Relaxed structures from a DFT study of ZrO2 (P42/nmc); tetragonal structure, in shear on (011) along [100]

They can include metastable forms, forms that only their symmetry keeps from distorting, and reference structures, such as a clean host or a free molecule. Many lattices were held, and may come from another functional.

The crystal (ZrO2), relaxed in r2SCAN with its shear strain held at 1.4% and its other strains free:
{"group": "P-1", "cell": {"a": 3.6, "b": 3.604, "c": 5.23, "alpha": 88.95, "beta": 89.98, "gamma": 89.75}, "sites": [["O", "2i", 0.25, 0.7499, 0.0533], ["O", "2i", 0.2501, 0.7506, 0.5534], ["Zr", "2i", 0.25, 0.2438, 0.2498]]}

The crystal (ZrO2), relaxed in r2SCAN with its shear strain held at 7% and its other strains free:
{"group": "P-1", "cell": {"a": 3.524, "b": 3.757, "c": 5.35, "alpha": 81.64, "beta": 89.67, "gamma": 88.97}, "sites": [["O", "2i", 0.2474, 0.7354, 0.9298], ["O", "2i", 0.2504, 0.76, 0.4371], ["Zr", "2i", 0.2511, 0.3078, 0.2618]]}

The crystal (ZrO2), relaxed in r2SCAN with its shear strain held at 2.45% and its other strains free:
{"group": "P-1", "cell": {"a": 3.596, "b": 3.611, "c": 5.237, "alpha": 88.04, "beta": 89.95, "gamma": 89.64}, "sites": [["O", "2i", 0.25, 0.7493, 0.0539], ["O", "2i", 0.2502, 0.7516, 0.5544], ["Zr", "2i", 0.25, 0.2375, 0.2492]]}

The crystal (ZrO2), relaxed in r2SCAN with its shear strain held at 2.98% and its other strains free:
{"group": "P-1", "cell": {"a": 3.593, "b": 3.616, "c": 5.242, "alpha": 87.57, "beta": 89.94, "gamma": 89.61}, "sites": [["O", "2i", 0.25, 0.749, 0.0544], ["O", "2i", 0.2503, 0.7522, 0.5552], ["Zr", "2i", 0.25, 0.2341, 0.2488]]}

The crystal (ZrO2), relaxed in r2SCAN with its shear strain held at 5.25% and its other strains free:
{"group": "P-1", "cell": {"a": 3.557, "b": 3.683, "c": 5.297, "alpha": 84.51, "beta": 89.97, "gamma": 89.82}, "sites": [["O", "2i", 0.2497, 0.7409, 0.9371], ["O", "2i", 0.2501, 0.7553, 0.4408], ["Zr", "2i", 0.2503, 0.2892, 0.2564]]}

The crystal (ZrO2), relaxed in r2SCAN with its shear strain held at 4.37% and its other strains free:
{"group": "P-1", "cell": {"a": 3.579, "b": 3.642, "c": 5.265, "alpha": 86.08, "beta": 89.92, "gamma": 89.67}, "sites": [["O", "2i", 0.25, 0.7475, 0.0565], ["O", "2i", 0.2504, 0.755, 0.5585], ["Zr", "2i", 0.25, 0.2233, 0.2468]]}

The crystal (ZrO2), relaxed in r2SCAN with its shear strain held at 3.94% and its other strains free:
{"group": "P-1", "cell": {"a": 3.585, "b": 3.631, "c": 5.255, "alpha": 86.63, "beta": 89.92, "gamma": 89.59}, "sites": [["O", "2i", 0.25, 0.7482, 0.0556], ["O", "2i", 0.2504, 0.7537, 0.5571], ["Zr", "2i", 0.25, 0.2277, 0.2476]]}

The crystal (ZrO2), relaxed in r2SCAN with its shear strain held at 3.5% and its other strains free:
{"group": "P-1", "cell": {"a": 3.589, "b": 3.623, "c": 5.249, "alpha": 87.09, "beta": 89.95, "gamma": 89.58}, "sites": [["O", "2i", 0.2499, 0.7486, 0.055], ["O", "2i", 0.2504, 0.753, 0.5562], ["Zr", "2i", 0.2497, 0.2309, 0.2483]]}

The crystal (ZrO2), relaxed in PBEsol with its shear strain held at 1.4% and its other strains free:
{"group": "P-1", "cell": {"a": 3.584, "b": 3.587, "c": 5.181, "alpha": 88.99, "beta": 89.98, "gamma": 89.73}, "sites": [["O", "2i", 0.25, 0.7501, 0.0487], ["O", "2i", 0.2501, 0.7501, 0.5489], ["Zr", "2i", 0.25, 0.2442, 0.2498]]}

The crystal (ZrO2), relaxed in PBEsol with its shear strain held at 7% and its other strains free:
{"group": "P-1", "cell": {"a": 3.5, "b": 3.755, "c": 5.312, "alpha": 81.38, "beta": 89.62, "gamma": 88.75}, "sites": [["O", "2i", 0.2465, 0.7366, 0.932], ["O", "2i", 0.2505, 0.7602, 0.4392], ["Zr", "2i", 0.2517, 0.31, 0.2624]]}

The crystal (ZrO2), relaxed in PBEsol with its shear strain held at 2.45% and its other strains free:
{"group": "P-1", "cell": {"a": 3.581, "b": 3.593, "c": 5.187, "alpha": 88.16, "beta": 89.95, "gamma": 89.57}, "sites": [["O", "2i", 0.25, 0.7499, 0.0494], ["O", "2i", 0.2502, 0.7504, 0.5499], ["Zr", "2i", 0.25, 0.239, 0.2494]]}

The crystal (ZrO2), relaxed in PBEsol with its shear strain held at 2.98% and its other strains free:
{"group": "P-1", "cell": {"a": 3.579, "b": 3.597, "c": 5.192, "alpha": 87.72, "beta": 89.94, "gamma": 89.51}, "sites": [["O", "2i", 0.25, 0.7498, 0.0499], ["O", "2i", 0.2503, 0.7508, 0.5506], ["Zr", "2i", 0.2499, 0.2361, 0.249]]}

The crystal (ZrO2), relaxed in PBEsol with its shear strain held at 5.25% and its other strains free:
{"group": "P-1", "cell": {"a": 3.542, "b": 3.663, "c": 5.247, "alpha": 84.7, "beta": 90.0, "gamma": 89.95}, "sites": [["O", "2i", 0.2499, 0.7431, 0.9412], ["O", "2i", 0.25, 0.7544, 0.4446], ["Zr", "2i", 0.2501, 0.2878, 0.256]]}

The crystal (ZrO2), relaxed in PBEsol with its shear strain held at 4.37% and its other strains free:
{"group": "P-1", "cell": {"a": 3.567, "b": 3.618, "c": 5.212, "alpha": 86.36, "beta": 89.9, "gamma": 89.49}, "sites": [["O", "2i", 0.25, 0.7486, 0.052], ["O", "2i", 0.2506, 0.7526, 0.5536], ["Zr", "2i", 0.2499, 0.2263, 0.2474]]}

The crystal (ZrO2), relaxed in PBEsol with its shear strain held at 3.94% and its other strains free:
{"group": "P-1", "cell": {"a": 3.572, "b": 3.609, "c": 5.204, "alpha": 86.84, "beta": 89.91, "gamma": 89.45}, "sites": [["O", "2i", 0.25, 0.7492, 0.0511], ["O", "2i", 0.2505, 0.7517, 0.5524], ["Zr", "2i", 0.2499, 0.2299, 0.2481]]}

The crystal (ZrO2), relaxed in PBEsol with its shear strain held at 3.5% and its other strains free:
{"group": "P-1", "cell": {"a": 3.576, "b": 3.603, "c": 5.198, "alpha": 87.26, "beta": 89.95, "gamma": 89.46}, "sites": [["O", "2i", 0.25, 0.7495, 0.0505], ["O", "2i", 0.2505, 0.7512, 0.5514], ["Zr", "2i", 0.2497, 0.233, 0.2486]]}

The crystal (ZrO2), relaxed in RPBE with its shear strain held at 1.4% and its other strains free:
{"group": "P-1", "cell": {"a": 3.632, "b": 3.669, "c": 5.389, "alpha": 92.22, "beta": 90.01, "gamma": 90.54}, "sites": [["O", "2i", 0.2497, 0.7538, 0.0654], ["O", "2i", 0.2506, 0.7423, 0.5665], ["Zr", "2i", 0.2491, 0.271, 0.2481]]}

The crystal (ZrO2), relaxed in RPBE with its shear strain held at 0.7% and its other strains free:
{"group": "P-1", "cell": {"a": 3.643, "b": 3.65, "c": 5.376, "alpha": 90.96, "beta": 90.14, "gamma": 90.16}, "sites": [["O", "2i", 0.2496, 0.7515, 0.0645], ["O", "2i", 0.2503, 0.7469, 0.5647], ["Zr", "2i", 0.2487, 0.2588, 0.2496]]}

The crystal (ZrO2), relaxed in RPBE with its shear strain held at 0.35% and its other strains free:
{"group": "P-1", "cell": {"a": 3.645, "b": 3.646, "c": 5.374, "alpha": 90.48, "beta": 90.12, "gamma": 90.08}, "sites": [["O", "2i", 0.2497, 0.7508, 0.0644], ["O", "2i", 0.2502, 0.7484, 0.5644], ["Zr", "2i", 0.249, 0.2545, 0.2499]]}
